Relaxed structures from a DFT study of an adlayer of atomic O on Al/Ir-terminated IrAl(110)

They can include metastable forms and reference structures, such as a clean host or a free molecule. Learned potentials proposed many of the starting structures, and made any amorphous part.

A slab (Al32Ir32O), relaxed in rev-vdW-DF2 with the first 32 atoms held:
65
Lattice="10.4141 0 0 -3.4714 9.8185 0 0 0 22.5" pbc="T T F"
Ir 0.868 1.227 6
Al 3.471 1.227 6
Ir 6.075 1.227 6
Al 8.678 1.227 6
Al 0 3.682 6
Ir 2.603 3.682 6
Al 5.207 3.682 6
Ir 7.81 3.682 6
Ir -0.868 6.136 6
Al 1.736 6.136 6
Ir 4.339 6.136 6
Al 6.943 6.136 6
Al -1.736 8.591 6
Ir 0.868 8.591 6
Al 3.471 8.591 6
Ir 6.075 8.591 6
Al 0 0 8.126
Ir 2.603 0 8.126
Al 5.207 0 8.126
Ir 7.81 0 8.126
Ir -0.868 2.455 8.126
Al 1.736 2.455 8.126
Ir 4.339 2.455 8.126
Al 6.943 2.455 8.126
Al -1.736 4.909 8.126
Ir 0.868 4.909 8.126
Al 3.471 4.909 8.126
Ir 6.075 4.909 8.126
Ir -2.603 7.364 8.126
Al 0 7.364 8.126
Ir 2.603 7.364 8.126
Al 5.207 7.364 8.126
Ir 0.868 1.23 10.198
Ir 6.082 1.222 10.231
Ir 2.59 3.692 10.186
Ir 7.804 3.677 10.205
Ir -0.873 6.14 10.199
Ir 4.337 6.136 10.198
Ir 0.87 8.599 10.205
Ir 6.074 8.592 10.204
Al 3.476 1.224 10.262
Al 8.682 1.228 10.266
Al -0.006 3.689 10.269
Al 5.212 3.679 10.262
Al 1.727 6.139 10.269
Al 6.943 6.135 10.272
Al -1.734 8.591 10.272
Al 3.472 8.588 10.266
Ir 4.222 2.537 12.244
Ir 2.615 0.016 12.278
Ir 9.53 2.472 12.262
Ir 0.85 4.922 12.278
Ir 6.063 4.892 12.278
Ir -2.597 7.359 12.277
Ir 2.581 7.373 12.262
Ir 4.431 9.753 12.25
Al 1.686 2.472 12.547
Al 8.667 4.916 12.538
Al 3.438 4.95 12.547
Al 5.221 7.338 12.499
Al -0.01 7.373 12.538
Al -3.443 9.814 12.499
Al 5.187 0.025 12.61
Al 6.913 2.465 12.61
O 6.453 0.96 13.548

A slab (Al32Ir32O), relaxed in rev-vdW-DF2 with the first 32 atoms held:
65
Lattice="10.4141 0 0 -3.4714 9.8185 0 0 0 22.5" pbc="T T F"
Ir 0.868 1.227 6
Al 3.471 1.227 6
Ir 6.075 1.227 6
Al 8.678 1.227 6
Al 0 3.682 6
Ir 2.603 3.682 6
Al 5.207 3.682 6
Ir 7.81 3.682 6
Ir -0.868 6.136 6
Al 1.736 6.136 6
Ir 4.339 6.136 6
Al 6.943 6.136 6
Al -1.736 8.591 6
Ir 0.868 8.591 6
Al 3.471 8.591 6
Ir 6.075 8.591 6
Al 0 0 8.126
Ir 2.603 0 8.126
Al 5.207 0 8.126
Ir 7.81 0 8.126
Ir -0.868 2.455 8.126
Al 1.736 2.455 8.126
Ir 4.339 2.455 8.126
Al 6.943 2.455 8.126
Al -1.736 4.909 8.126
Ir 0.868 4.909 8.126
Al 3.471 4.909 8.126
Ir 6.075 4.909 8.126
Ir -2.603 7.364 8.126
Al 0 7.364 8.126
Ir 2.603 7.364 8.126
Al 5.207 7.364 8.126
Ir 0.877 1.215 10.195
Ir 6.069 1.227 10.197
Al 8.686 1.219 10.236
Ir 2.619 3.677 10.195
Ir 7.807 3.664 10.206
Ir -0.852 6.146 10.206
Al 1.746 6.132 10.236
Ir 4.365 6.14 10.233
Al 6.96 6.125 10.242
Ir 0.866 8.597 10.197
Ir 6.08 8.566 10.232
Al 3.475 1.224 10.261
Al 0.01 3.674 10.28
Al 5.221 3.688 10.299
Al -1.737 8.576 10.299
Al 3.464 8.597 10.29
Ir 2.622 0.009 12.282
Ir 7.835 0.075 12.267
Ir 4.336 2.433 12.282
Ir 9.564 2.393 12.268
Ir 0.932 4.913 12.268
Ir 6.244 4.901 12.308
Ir -2.539 7.207 12.308
Ir 2.541 7.316 12.267
Al 1.733 2.455 12.505
Al 6.941 2.473 12.548
Al -1.59 4.808 12.505
Al 3.53 4.891 12.487
Al -0.018 7.359 12.549
Al -3.434 9.769 12.488
Al 1.766 9.797 12.504
Al 4.987 7.52 12.608
O 6.204 6.658 13.553

A slab (Al32Ir32O4), relaxed in rev-vdW-DF2 with the first 32 atoms held:
68
Lattice="10.4141 0 0 -3.4714 9.8185 0 0 0 22.5" pbc="T T F"
Ir 0.868 1.227 6
Al 3.471 1.227 6
Ir 6.075 1.227 6
Al 8.678 1.227 6
Al 0 3.682 6
Ir 2.603 3.682 6
Al 5.207 3.682 6
Ir 7.81 3.682 6
Ir -0.868 6.136 6
Al 1.736 6.136 6
Ir 4.339 6.136 6
Al 6.943 6.136 6
Al -1.736 8.591 6
Ir 0.868 8.591 6
Al 3.471 8.591 6
Ir 6.075 8.591 6
Al 0 0 8.126
Ir 2.603 0 8.126
Al 5.207 0 8.126
Ir 7.81 0 8.126
Ir -0.868 2.455 8.126
Al 1.736 2.455 8.126
Ir 4.339 2.455 8.126
Al 6.943 2.455 8.126
Al -1.736 4.909 8.126
Ir 0.868 4.909 8.126
Al 3.471 4.909 8.126
Ir 6.075 4.909 8.126
Ir -2.603 7.364 8.126
Al 0 7.364 8.126
Ir 2.603 7.364 8.126
Al 5.207 7.364 8.126
Ir 0.854 1.237 10.175
Al 3.491 1.213 10.25
Ir 6.083 1.221 10.237
Ir 2.589 3.692 10.175
Al 5.227 3.668 10.249
Ir 7.818 3.676 10.237
Ir -0.859 6.13 10.236
Ir 4.325 6.146 10.175
Al 6.963 6.122 10.25
Al -1.715 8.577 10.249
Ir 0.876 8.585 10.238
Ir 6.061 8.601 10.175
Al 8.672 1.232 10.259
Al -0.007 3.686 10.258
Al 1.729 6.141 10.258
Al 3.465 8.595 10.258
Ir 2.515 0.062 12.242
Ir -0.792 2.401 12.229
Ir 4.252 2.517 12.24
Ir 0.942 4.857 12.229
Ir 5.986 4.97 12.242
Ir 2.68 7.31 12.229
Ir 7.725 7.425 12.24
Ir 4.415 9.764 12.229
Al 10.395 0.012 12.465
Al 1.716 2.469 12.466
Al 3.451 4.923 12.466
Al 5.19 7.377 12.465
Al 5.082 0.088 12.868
Al 6.818 2.541 12.867
Al 8.553 4.996 12.865
Al -0.123 7.453 12.866
O 6.537 0.899 13.592
O 8.271 3.355 13.59
O -0.408 5.811 13.589
O 1.332 8.264 13.591

A slab (Al32Ir32O4), relaxed in rev-vdW-DF2 with the first 32 atoms held:
68
Lattice="10.4141 0 0 -3.4714 9.8185 0 0 0 22.5" pbc="T T F"
Ir 0.868 1.227 6
Al 3.471 1.227 6
Ir 6.075 1.227 6
Al 8.678 1.227 6
Al 0 3.682 6
Ir 2.603 3.682 6
Al 5.207 3.682 6
Ir 7.81 3.682 6
Ir -0.868 6.136 6
Al 1.736 6.136 6
Ir 4.339 6.136 6
Al 6.943 6.136 6
Al -1.736 8.591 6
Ir 0.868 8.591 6
Al 3.471 8.591 6
Ir 6.075 8.591 6
Al 0 0 8.126
Ir 2.603 0 8.126
Al 5.207 0 8.126
Ir 7.81 0 8.126
Ir -0.868 2.455 8.126
Al 1.736 2.455 8.126
Ir 4.339 2.455 8.126
Al 6.943 2.455 8.126
Al -1.736 4.909 8.126
Ir 0.868 4.909 8.126
Al 3.471 4.909 8.126
Ir 6.075 4.909 8.126
Ir -2.603 7.364 8.126
Al 0 7.364 8.126
Ir 2.603 7.364 8.126
Al 5.207 7.364 8.126
Ir 0.88 1.218 10.198
Ir 6.085 1.225 10.237
Ir 2.591 3.701 10.187
Al 5.224 3.67 10.234
Ir -0.864 6.129 10.236
Al 1.729 6.14 10.238
Ir 4.322 6.148 10.21
Al 6.96 6.124 10.233
Al -1.731 8.58 10.25
Ir 0.849 8.604 10.189
Al 3.468 8.595 10.238
Ir 6.053 8.596 10.187
Al 3.484 1.226 10.25
Al 8.685 1.234 10.262
Al -0.004 3.673 10.262
Ir 7.817 3.678 10.264
Ir -0.748 2.369 12.242
Ir 4.253 2.551 12.225
Ir 0.955 4.877 12.227
Ir 6.058 4.922 12.21
Ir 7.689 7.412 12.225
Ir 2.427 7.489 12.208
Ir 4.4 9.746 12.228
Ir -0.846 9.805 12.271
Al 1.746 2.436 12.49
Al -3.448 9.816 12.49
Al 3.42 4.947 12.595
Al 5.154 7.4 12.598
Al 5.182 0.118 12.655
Al -0.12 7.351 12.655
Al 6.882 2.541 12.84
Al 8.578 4.937 12.836
O 4.584 5.963 13.549
O 6.515 0.938 13.598
O 8.323 3.32 13.612
O -0.451 5.821 13.595

A slab (Al32Ir32O6), relaxed in rev-vdW-DF2 with the first 32 atoms held:
70
Lattice="10.4141 0 0 -3.4714 9.8185 0 0 0 22.5" pbc="T T F"
Ir 0.868 1.227 6
Al 3.471 1.227 6
Ir 6.075 1.227 6
Al 8.678 1.227 6
Al 0 3.682 6
Ir 2.603 3.682 6
Al 5.207 3.682 6
Ir 7.81 3.682 6
Ir -0.868 6.136 6
Al 1.736 6.136 6
Ir 4.339 6.136 6
Al 6.943 6.136 6
Al -1.736 8.591 6
Ir 0.868 8.591 6
Al 3.471 8.591 6
Ir 6.075 8.591 6
Al 0 0 8.126
Ir 2.603 0 8.126
Al 5.207 0 8.126
Ir 7.81 0 8.126
Ir -0.868 2.455 8.126
Al 1.736 2.455 8.126
Ir 4.339 2.455 8.126
Al 6.943 2.455 8.126
Al -1.736 4.909 8.126
Ir 0.868 4.909 8.126
Al 3.471 4.909 8.126
Ir 6.075 4.909 8.126
Ir -2.603 7.364 8.126
Al 0 7.364 8.126
Ir 2.603 7.364 8.126
Al 5.207 7.364 8.126
Ir 0.863 1.247 10.199
Al 3.473 1.212 10.229
Ir 6.078 1.22 10.243
Al 8.674 1.231 10.244
Al -0.001 3.693 10.233
Ir 2.623 3.68 10.212
Al 5.239 3.659 10.231
Ir 7.818 3.681 10.243
Al 1.726 6.143 10.187
Ir 4.348 6.119 10.212
Al 6.958 6.141 10.229
Ir -0.898 6.161 10.225
Ir 0.835 8.611 10.225
Al 3.46 8.589 10.233
Ir 6.054 8.589 10.199
Al -1.752 8.602 10.265
Ir 2.486 0.119 12.223
Ir -0.776 2.43 12.222
Ir 4.348 2.442 12.176
Ir 6.089 4.905 12.176
Ir 0.86 5.006 12.174
Ir 2.51 7.339 12.174
Ir 7.658 7.435 12.223
Ir 4.393 9.739 12.223
Al 10.385 0.021 12.428
Al 1.702 2.519 12.6
Al 5.134 7.373 12.599
Al 6.929 2.464 12.724
Al -1.693 4.94 12.773
Al 3.413 4.95 12.84
Al 1.721 9.767 12.773
Al -0.025 7.381 12.962
O 6.46 0.942 13.598
O 2.98 3.372 13.591
O 8.208 3.414 13.598
O 4.756 5.885 13.591
O -1.424 6.494 13.668
O 0.346 8.995 13.668

A slab (Al32Ir32O6), relaxed in rev-vdW-DF2 with the first 32 atoms held:
70
Lattice="10.4141 0 0 -3.4714 9.8185 0 0 0 22.5" pbc="T T F"
Ir 0.868 1.227 6
Al 3.471 1.227 6
Ir 6.075 1.227 6
Al 8.678 1.227 6
Al 0 3.682 6
Ir 2.603 3.682 6
Al 5.207 3.682 6
Ir 7.81 3.682 6
Ir -0.868 6.136 6
Al 1.736 6.136 6
Ir 4.339 6.136 6
Al 6.943 6.136 6
Al -1.736 8.591 6
Ir 0.868 8.591 6
Al 3.471 8.591 6
Ir 6.075 8.591 6
Al 0 0 8.126
Ir 2.603 0 8.126
Al 5.207 0 8.126
Ir 7.81 0 8.126
Ir -0.868 2.455 8.126
Al 1.736 2.455 8.126
Ir 4.339 2.455 8.126
Al 6.943 2.455 8.126
Al -1.736 4.909 8.126
Ir 0.868 4.909 8.126
Al 3.471 4.909 8.126
Ir 6.075 4.909 8.126
Ir -2.603 7.364 8.126
Al 0 7.364 8.126
Ir 2.603 7.364 8.126
Al 5.207 7.364 8.126
Ir 0.864 1.234 10.225
Al 3.476 1.224 10.215
Ir 6.054 1.236 10.213
Al 8.694 1.22 10.225
Al 0.009 3.675 10.243
Ir 2.595 3.684 10.225
Al 5.216 3.695 10.231
Ir 7.792 3.693 10.181
Ir -0.885 6.15 10.18
Al 1.747 6.124 10.226
Ir 4.338 6.133 10.25
Al -1.746 8.578 10.231
Ir 0.852 8.608 10.213
Al 3.491 8.578 10.232
Ir 6.078 8.592 10.249
Al 6.932 6.144 10.254
Ir 2.563 0.036 12.16
Ir 7.809 0.015 12.193
Ir 4.291 2.483 12.16
Ir 9.423 2.52 12.218
Ir 6.147 4.836 12.225
Ir 0.761 5.007 12.219
Ir -2.509 7.319 12.224
Ir 2.588 7.365 12.193
Al 8.653 4.925 12.477
Al 6.89 2.472 12.576
Al -0.034 7.409 12.575
Al 5.141 0.052 12.668
Al 3.394 5.018 12.847
Al 5.141 7.415 12.838
Al 10.289 0.039 12.858
Al 1.563 2.575 12.859
O 1.258 0.948 13.598
O 6.382 1.027 13.557
O 2.992 3.415 13.592
O 4.825 5.809 13.623
O 6.554 8.241 13.626
O 1.155 8.376 13.553

A slab (Al32Ir32O6), relaxed in rev-vdW-DF2 with the first 32 atoms held:
70
Lattice="10.4141 0 0 -3.4714 9.8185 0 0 0 22.5" pbc="T T F"
Ir 0.868 1.227 6
Al 3.471 1.227 6
Ir 6.075 1.227 6
Al 8.678 1.227 6
Al 0 3.682 6
Ir 2.603 3.682 6
Al 5.207 3.682 6
Ir 7.81 3.682 6
Ir -0.868 6.136 6
Al 1.736 6.136 6
Ir 4.339 6.136 6
Al 6.943 6.136 6
Al -1.736 8.591 6
Ir 0.868 8.591 6
Al 3.471 8.591 6
Ir 6.075 8.591 6
Al 0 0 8.126
Ir 2.603 0 8.126
Al 5.207 0 8.126
Ir 7.81 0 8.126
Ir -0.868 2.455 8.126
Al 1.736 2.455 8.126
Ir 4.339 2.455 8.126
Al 6.943 2.455 8.126
Al -1.736 4.909 8.126
Ir 0.868 4.909 8.126
Al 3.471 4.909 8.126
Ir 6.075 4.909 8.126
Ir -2.603 7.364 8.126
Al 0 7.364 8.126
Ir 2.603 7.364 8.126
Al 5.207 7.364 8.126
Ir 0.853 1.244 10.213
Al 3.491 1.214 10.233
Ir 6.078 1.229 10.25
Al 8.669 1.214 10.231
Al 0.006 3.678 10.214
Ir 2.583 3.69 10.213
Al 5.223 3.675 10.225
Ir 7.807 3.689 10.225
Ir -0.876 6.137 10.225
Al 1.746 6.15 10.231
Ir 4.32 6.148 10.182
Al 6.952 6.13 10.243
Al -1.724 8.578 10.225
Ir 0.867 8.587 10.249
Ir 6.058 8.605 10.181
Al 3.46 8.599 10.255
Ir 4.336 2.47 12.193
Ir 9.505 2.491 12.159
Ir 0.819 4.937 12.159
Ir 5.949 4.976 12.218
Ir 2.676 7.291 12.226
Ir 7.706 7.46 12.219
Ir -0.882 9.816 12.192
Ir 4.433 9.774 12.225
Al 5.181 7.382 12.478
Al 10.379 0.043 12.577
Al 3.419 4.928 12.576
Al 1.668 2.502 12.663
Al 5.138 0.05 12.847
Al 6.817 2.492 12.855
Al 8.507 5.03 12.853
Al -0.077 7.47 12.853
O 6.552 0.878 13.629
O 1.156 1.011 13.554
O 8.198 3.404 13.594
O 2.903 3.484 13.554
O -0.478 5.866 13.594
O 1.357 8.259 13.628

A slab (Al32Ir32O8), relaxed in rev-vdW-DF2 with the first 32 atoms held:
72
Lattice="10.4141 0 0 -3.4714 9.8185 0 0 0 22.5" pbc="T T F"
Ir 0.868 1.227 6
Al 3.471 1.227 6
Ir 6.075 1.227 6
Al 8.678 1.227 6
Al 0 3.682 6
Ir 2.603 3.682 6
Al 5.207 3.682 6
Ir 7.81 3.682 6
Ir -0.868 6.136 6
Al 1.736 6.136 6
Ir 4.339 6.136 6
Al 6.943 6.136 6
Al -1.736 8.591 6
Ir 0.868 8.591 6
Al 3.471 8.591 6
Ir 6.075 8.591 6
Al 0 0 8.126
Ir 2.603 0 8.126
Al 5.207 0 8.126
Ir 7.81 0 8.126
Ir -0.868 2.455 8.126
Al 1.736 2.455 8.126
Ir 4.339 2.455 8.126
Al 6.943 2.455 8.126
Al -1.736 4.909 8.126
Ir 0.868 4.909 8.126
Al 3.471 4.909 8.126
Ir 6.075 4.909 8.126
Ir -2.603 7.364 8.126
Al 0 7.364 8.126
Ir 2.603 7.364 8.126
Al 5.207 7.364 8.126
Ir 0.847 1.242 10.22
Al 3.476 1.224 10.219
Ir 6.054 1.242 10.221
Al 8.682 1.224 10.219
Al 0.004 3.679 10.219
Ir 2.583 3.696 10.221
Al 5.211 3.679 10.219
Ir 7.79 3.696 10.221
Al 1.74 6.133 10.219
Al 6.947 6.133 10.219
Ir -0.889 6.151 10.221
Ir 4.318 6.151 10.221
Al -1.731 8.588 10.219
Ir 0.847 8.605 10.221
Al 3.476 8.588 10.219
Ir 6.054 8.606 10.22
Ir 2.571 0.023 12.167
Ir 7.778 0.023 12.167
Ir 4.307 2.477 12.167
Ir 9.513 2.478 12.167
Ir 0.835 4.932 12.167
Ir 6.042 4.932 12.167
Ir 2.571 7.387 12.167
Ir 7.777 7.387 12.167
Al 5.107 0.069 12.778
Al 10.315 0.07 12.777
Al 1.637 2.526 12.778
Al 6.844 2.524 12.777
Al 3.372 4.979 12.778
Al 8.579 4.98 12.778
Al -0.1 7.434 12.778
Al 5.107 7.434 12.777
O 1.249 0.958 13.597
O 6.456 0.958 13.597
O 2.986 3.411 13.599
O 8.192 3.412 13.597
O -0.486 5.867 13.598
O 4.72 5.866 13.598
O 1.25 8.321 13.598
O 6.455 8.322 13.597

A slab (Al32Ir32O8), relaxed in rev-vdW-DF2 with the first 32 atoms held:
72
Lattice="10.4141 0 0 -3.4714 9.8185 0 0 0 22.5" pbc="T T F"
Ir 0.868 1.227 6
Al 3.471 1.227 6
Ir 6.075 1.227 6
Al 8.678 1.227 6
Al 0 3.682 6
Ir 2.603 3.682 6
Al 5.207 3.682 6
Ir 7.81 3.682 6
Ir -0.868 6.136 6
Al 1.736 6.136 6
Ir 4.339 6.136 6
Al 6.943 6.136 6
Al -1.736 8.591 6
Ir 0.868 8.591 6
Al 3.471 8.591 6
Ir 6.075 8.591 6
Al 0 0 8.126
Ir 2.603 0 8.126
Al 5.207 0 8.126
Ir 7.81 0 8.126
Ir -0.868 2.455 8.126
Al 1.736 2.455 8.126
Ir 4.339 2.455 8.126
Al 6.943 2.455 8.126
Al -1.736 4.909 8.126
Ir 0.868 4.909 8.126
Al 3.471 4.909 8.126
Ir 6.075 4.909 8.126
Ir -2.603 7.364 8.126
Al 0 7.364 8.126
Ir 2.603 7.364 8.126
Al 5.207 7.364 8.126
Ir 0.868 1.227 10.23
Al 3.47 1.228 10.211
Ir 6.073 1.228 10.23
Al 8.678 1.228 10.211
Al -0.001 3.682 10.211
Ir 2.602 3.683 10.23
Al 5.207 3.682 10.212
Ir 7.811 3.681 10.229
Ir -0.869 6.138 10.23
Al 1.735 6.137 10.211
Ir 4.34 6.136 10.23
Al 6.942 6.137 10.212
Al -1.736 8.591 10.211
Ir 0.868 8.591 10.229
Al 3.471 8.591 10.211
Ir 6.073 8.592 10.229
Ir 2.579 0.018 12.165
Ir 4.362 2.438 12.166
Ir 9.521 2.472 12.165
Ir 0.891 4.893 12.165
Ir 6.051 4.926 12.166
Ir -2.581 7.348 12.165
Ir 2.579 7.381 12.166
Ir 4.362 9.802 12.165
Al -0.001 0.001 12.723
Al 5.206 -0.001 12.723
Al 1.735 2.454 12.723
Al 6.942 2.455 12.723
Al -1.736 4.911 12.723
Al 3.473 4.91 12.723
Al -0.001 7.364 12.723
Al 5.206 7.363 12.724
O 6.469 0.948 13.602
O 0.47 1.508 13.603
O 2.997 3.403 13.602
O 7.415 3.962 13.602
O -0.472 5.857 13.603
O 3.94 6.418 13.603
O 6.468 8.313 13.602
O 0.469 8.872 13.602

A slab (Al32Ir32O8), relaxed in rev-vdW-DF2 with the first 32 atoms held:
72
Lattice="10.4141 0 0 -3.4714 9.8185 0 0 0 22.5" pbc="T T F"
Ir 0.868 1.227 6
Al 3.471 1.227 6
Ir 6.075 1.227 6
Al 8.678 1.227 6
Al 0 3.682 6
Ir 2.603 3.682 6
Al 5.207 3.682 6
Ir 7.81 3.682 6
Ir -0.868 6.136 6
Al 1.736 6.136 6
Ir 4.339 6.136 6
Al 6.943 6.136 6
Al -1.736 8.591 6
Ir 0.868 8.591 6
Al 3.471 8.591 6
Ir 6.075 8.591 6
Al 0 0 8.126
Ir 2.603 0 8.126
Al 5.207 0 8.126
Ir 7.81 0 8.126
Ir -0.868 2.455 8.126
Al 1.736 2.455 8.126
Ir 4.339 2.455 8.126
Al 6.943 2.455 8.126
Al -1.736 4.909 8.126
Ir 0.868 4.909 8.126
Al 3.471 4.909 8.126
Ir 6.075 4.909 8.126
Ir -2.603 7.364 8.126
Al 0 7.364 8.126
Ir 2.603 7.364 8.126
Al 5.207 7.364 8.126
Ir 0.862 1.244 10.232
Al 3.471 1.228 10.208
Ir 6.081 1.21 10.233
Al 8.678 1.227 10.2
Al 0.02 3.71 10.23
Ir 2.63 3.666 10.222
Al 5.238 3.66 10.231
Ir 7.829 3.682 10.234
Al 1.735 6.137 10.167
Ir 4.363 6.117 10.221
Al 6.942 6.136 10.208
Ir -0.893 6.156 10.222
Al -1.767 8.613 10.232
Ir 0.84 8.608 10.223
Al 3.451 8.563 10.23
Ir 6.056 8.591 10.234
Ir -0.859 2.465 12.14
Ir 4.33 9.808 12.14
Ir 2.581 0.038 12.162
Ir 4.361 2.417 12.162
Ir 6.116 4.902 12.162
Ir 0.941 5.01 12.177
Ir 2.529 7.264 12.177
Ir 7.768 7.371 12.162
Al 6.938 2.46 12.643
Al -3.467 9.813 12.642
Al -1.613 4.933 12.745
Al 5.083 7.34 12.745
Al 1.718 2.582 12.752
Al 1.752 9.693 12.752
Al 3.446 4.922 13.024
Al 0.024 7.351 13.024
O 6.331 1.029 13.572
O 0.613 1.425 13.572
O 8.088 3.505 13.573
O 5.799 8.767 13.573
O 3.098 3.294 13.684
O 4.862 5.804 13.677
O -1.391 6.469 13.677
O 0.373 8.98 13.684

A slab (Al32Ir32O8), relaxed in rev-vdW-DF2 with the first 32 atoms held:
72
Lattice="10.4141 0 0 -3.4714 9.8185 0 0 0 22.5" pbc="T T F"
Ir 0.868 1.227 6
Al 3.471 1.227 6
Ir 6.075 1.227 6
Al 8.678 1.227 6
Al 0 3.682 6
Ir 2.603 3.682 6
Al 5.207 3.682 6
Ir 7.81 3.682 6
Ir -0.868 6.136 6
Al 1.736 6.136 6
Ir 4.339 6.136 6
Al 6.943 6.136 6
Al -1.736 8.591 6
Ir 0.868 8.591 6
Al 3.471 8.591 6
Ir 6.075 8.591 6
Al 0 0 8.126
Ir 2.603 0 8.126
Al 5.207 0 8.126
Ir 7.81 0 8.126
Ir -0.868 2.455 8.126
Al 1.736 2.455 8.126
Ir 4.339 2.455 8.126
Al 6.943 2.455 8.126
Al -1.736 4.909 8.126
Ir 0.868 4.909 8.126
Al 3.471 4.909 8.126
Ir 6.075 4.909 8.126
Ir -2.603 7.364 8.126
Al 0 7.364 8.126
Ir 2.603 7.364 8.126
Al 5.207 7.364 8.126
Ir 0.848 1.241 10.221
Al 3.476 1.224 10.219
Ir 6.055 1.241 10.22
Al 8.683 1.225 10.219
Al 0.005 3.679 10.22
Ir 2.584 3.695 10.221
Al 5.212 3.679 10.219
Ir 7.791 3.696 10.221
Al 1.74 6.132 10.22
Al 6.948 6.133 10.219
Ir -0.888 6.151 10.221
Ir 4.319 6.151 10.221
Al -1.731 8.587 10.22
Ir 0.848 8.605 10.221
Al 3.475 8.587 10.219
Ir 6.054 8.606 10.22
Ir 2.571 0.022 12.167
Ir 7.776 0.024 12.166
Ir 4.309 2.475 12.166
Ir 9.515 2.478 12.167
Ir 0.84 4.929 12.168
Ir 6.044 4.932 12.166
Ir 2.571 7.385 12.167
Ir 7.777 7.387 12.168
Al 5.107 0.068 12.78
Al 10.317 0.071 12.773
Al 1.64 2.526 12.787
Al 6.845 2.525 12.779
Al 3.372 4.975 12.787
Al 8.582 4.981 12.78
Al -0.1 7.43 12.78
Al 5.107 7.431 12.774
O 1.249 0.957 13.6
O 6.455 0.958 13.599
O 2.995 3.405 13.606
O 8.193 3.414 13.599
O -0.481 5.863 13.602
O 4.721 5.867 13.6
O 1.248 8.32 13.599
O 6.449 8.326 13.595

A slab (Al32Ir32O9), relaxed in rev-vdW-DF2 with the first 32 atoms held:
73
Lattice="10.4141 0 0 -3.4714 9.8185 0 0 0 22.5" pbc="T T F"
Ir 0.868 1.227 6
Al 3.471 1.227 6
Ir 6.075 1.227 6
Al 8.678 1.227 6
Al 0 3.682 6
Ir 2.603 3.682 6
Al 5.207 3.682 6
Ir 7.81 3.682 6
Ir -0.868 6.136 6
Al 1.736 6.136 6
Ir 4.339 6.136 6
Al 6.943 6.136 6
Al -1.736 8.591 6
Ir 0.868 8.591 6
Al 3.471 8.591 6
Ir 6.075 8.591 6
Al 0 0 8.126
Ir 2.603 0 8.126
Al 5.207 0 8.126
Ir 7.81 0 8.126
Ir -0.868 2.455 8.126
Al 1.736 2.455 8.126
Ir 4.339 2.455 8.126
Al 6.943 2.455 8.126
Al -1.736 4.909 8.126
Ir 0.868 4.909 8.126
Al 3.471 4.909 8.126
Ir 6.075 4.909 8.126
Ir -2.603 7.364 8.126
Al 0 7.364 8.126
Ir 2.603 7.364 8.126
Al 5.207 7.364 8.126
Ir 0.863 1.231 10.197
Al 3.464 1.226 10.247
Ir 6.022 1.244 10.214
Al 8.65 1.219 10.19
Al 0.01 3.696 10.186
Ir 2.601 3.684 10.24
Al 5.215 3.671 10.239
Ir 7.789 3.712 10.208
Al 1.76 6.132 10.219
Al 6.951 6.136 10.245
Ir -0.879 6.161 10.227
Al -1.744 8.595 10.228
Ir 0.835 8.601 10.233
Al 3.471 8.585 10.203
Ir 6.085 8.578 10.191
Ir 4.349 6.136 10.255
Ir 7.789 0.01 12.127
Ir 9.514 2.47 12.084
Ir 2.506 0.022 12.177
Ir 4.295 2.489 12.168
Ir 0.828 4.929 12.158
Ir 6.067 4.907 12.159
Ir -2.624 7.42 12.184
Ir 2.586 7.401 12.171
Al 8.608 4.899 12.646
Al 5.227 0.124 12.697
Al 1.666 2.491 12.684
Al 3.423 4.982 12.692
Al -0.051 7.425 12.652
Al 5.182 7.423 12.774
O -0.592 5.927 13.53
O 1.168 8.441 13.529
O 1.11 0.999 13.582
O 2.863 3.509 13.583
O 7.503 3.854 13.626
O 4.688 5.895 13.606
Al 9.9 0.259 13.675
O 5.596 1.565 13.729
Al 7.287 2.097 13.719
O 6.509 8.293 13.683
O 8.533 1.071 14.472

A slab (Al32Ir32O9), relaxed in rev-vdW-DF2 with the first 32 atoms held:
73
Lattice="10.4141 0 0 -3.4714 9.8185 0 0 0 22.5" pbc="T T F"
Ir 0.868 1.227 6
Al 3.471 1.227 6
Ir 6.075 1.227 6
Al 8.678 1.227 6
Al 0 3.682 6
Ir 2.603 3.682 6
Al 5.207 3.682 6
Ir 7.81 3.682 6
Ir -0.868 6.136 6
Al 1.736 6.136 6
Ir 4.339 6.136 6
Al 6.943 6.136 6
Al -1.736 8.591 6
Ir 0.868 8.591 6
Al 3.471 8.591 6
Ir 6.075 8.591 6
Al 0 0 8.126
Ir 2.603 0 8.126
Al 5.207 0 8.126
Ir 7.81 0 8.126
Ir -0.868 2.455 8.126
Al 1.736 2.455 8.126
Ir 4.339 2.455 8.126
Al 6.943 2.455 8.126
Al -1.736 4.909 8.126
Ir 0.868 4.909 8.126
Al 3.471 4.909 8.126
Ir 6.075 4.909 8.126
Ir -2.603 7.364 8.126
Al 0 7.364 8.126
Ir 2.603 7.364 8.126
Al 5.207 7.364 8.126
Ir 0.862 1.234 10.201
Al 3.457 1.233 10.247
Ir 6.033 1.239 10.2
Al 8.651 1.203 10.197
Al 0.002 3.701 10.181
Ir 2.6 3.688 10.236
Al 5.207 3.674 10.23
Ir 7.796 3.697 10.206
Al 1.754 6.141 10.215
Al 6.959 6.13 10.246
Ir -0.866 6.152 10.239
Al -1.74 8.591 10.229
Ir 0.845 8.605 10.239
Al 3.477 8.58 10.203
Ir 6.093 8.571 10.193
Ir 4.355 6.133 10.256
Ir 9.518 2.454 12.073
Ir 0.85 4.913 12.137
Ir 4.312 9.811 12.139
Ir 2.525 0.015 12.184
Ir 4.319 2.481 12.188
Ir 6.078 4.877 12.158
Ir -2.605 7.406 12.19
Ir 2.601 7.392 12.165
Al 1.696 2.462 12.641
Al 8.642 4.909 12.627
Al 5.23 0.091 12.727
Al 3.453 4.961 12.659
Al -0.036 7.383 12.662
Al 5.207 7.411 12.776
O 1.183 8.402 13.541
O 1.056 1.019 13.561
O 7.586 3.782 13.578
O 2.31 3.886 13.57
O -0.583 5.909 13.565
O 4.678 5.891 13.605
Al 9.883 0.21 13.67
O 5.566 1.578 13.723
Al 7.288 2.04 13.691
O 6.542 8.251 13.704
O 8.476 0.959 14.463
